Relaxed crystal structures

Li4BaBi2 (R-3m), relaxed in r2SCAN+rVV10:
{"group": "R-3m", "cell": {"a": 4.849, "c": 26.633}, "sites": [["Li", "6c", 0, 0, 0.1374], ["Li", "6c", 0, 0, 0.4341], ["Ba", "3a", 0, 0, 0], ["Bi", "6c", 0, 0, 0.2454]]}

Na4BaSb2 (R-3m), relaxed in r2SCAN+rVV10:
{"group": "R-3m", "cell": {"a": 5.267, "c": 27.175}, "sites": [["Na", "6c", 0, 0, 0.1376], ["Na", "6c", 0, 0, 0.418], ["Ba", "3a", 0, 0, 0], ["Sb", "6c", 0, 0, 0.2543]]}

Na4BaAs2 (R-3m), relaxed in r2SCAN+rVV10:
{"group": "R-3m", "cell": {"a": 4.977, "c": 26.017}, "sites": [["Na", "6c", 0, 0, 0.1384], ["Na", "6c", 0, 0, 0.4192], ["Ba", "3a", 0, 0, 0], ["As", "6c", 0, 0, 0.2534]]}

Li4CaSb2 (R-3m), relaxed in r2SCAN+rVV10:
{"group": "R-3m", "cell": {"a": 4.651, "c": 24.236}, "sites": [["Li", "6c", 0, 0, 0.1356], ["Li", "6c", 0, 0, 0.4212], ["Ca", "3a", 0, 0, 0], ["Sb", "6c", 0, 0, 0.2521]]}

K4BaSb2 (R-3m), relaxed in r2SCAN+rVV10:
{"group": "R-3m", "cell": {"a": 5.847, "c": 28.409}, "sites": [["K", "6c", 0, 0, 0.1366], ["K", "6c", 0, 0, 0.3945], ["Ba", "3a", 0, 0, 0], ["Sb", "6c", 0, 0, 0.2631]]}
